Relaxed crystal structures

RbBS3 (P21/c), relaxed in r2SCAN+rVV10:
{"group": "P2_1/c", "cell": {"a": 7.008, "b": 11.775, "c": 5.781, "beta": 106.19}, "sites": [["Rb", "4e", 0.2418, 0.0792, 0.2961], ["B", "4e", 0.2037, 0.7305, 0.171], ["S", "4e", 0.0481, 0.6935, 0.8539], ["S", "4e", 0.3057, 0.5947, 0.3412], ["S", "4e", 0.4356, 0.6784, 0.6638]]}

K2B2S7 (C2/c), relaxed in r2SCAN+rVV10:
{"group": "C2/c", "cell": {"a": 14.682, "b": 6.743, "c": 11.582, "beta": 122.02}, "sites": [["K", "8f", 0.1019, 0.2327, 0.0216], ["B", "8f", 0.1167, 0.2754, 0.3506], ["S", "4e", 0, 0.4581, 0.25], ["S", "8f", 0.0778, 0.0164, 0.2687], ["S", "8f", 0.1352, 0.2929, 0.5265], ["S", "8f", 0.2319, 0.3804, 0.3391]]}

CsLi2BS3 (Pnma), relaxed in r2SCAN+rVV10:
{"group": "Pnma", "cell": {"a": 9.899, "b": 7.929, "c": 8.044}, "sites": [["Cs", "4c", 0.0041, 0.25, 0.0564], ["Li", "8d", 0.132, 0.0391, 0.5342], ["B", "4c", 0.3314, 0.25, 0.846], ["S", "4c", 0.4586, 0.25, 0.0134], ["S", "8d", 0.2304, 0.5472, 0.2735]]}

SrB2S4 (R-3), relaxed in r2SCAN+rVV10:
{"group": "R-3", "cell": {"a": 8.658, "c": 21.25}, "sites": [["Sr", "3a", 0, 0, 0], ["Sr", "6c", 0, 0, 0.1964], ["B", "18f", 0.0336, 0.2164, 0.5826], ["S", "18f", 0.0357, 0.2314, 0.4128], ["S", "18f", 0.0443, 0.28, 0.9068]]}

LiSrBS3 (Pnma), relaxed in r2SCAN+rVV10:
{"group": "Pnma", "cell": {"a": 7.517, "b": 9.061, "c": 7.012}, "sites": [["Li", "4a", 0, 0, 0], ["Sr", "4c", 0.1428, 0.25, 0.4718], ["B", "4c", 0.2147, 0.25, 0.0377], ["S", "4c", 0.0225, 0.25, 0.8769], ["S", "8d", 0.1954, 0.5782, 0.6323]]}
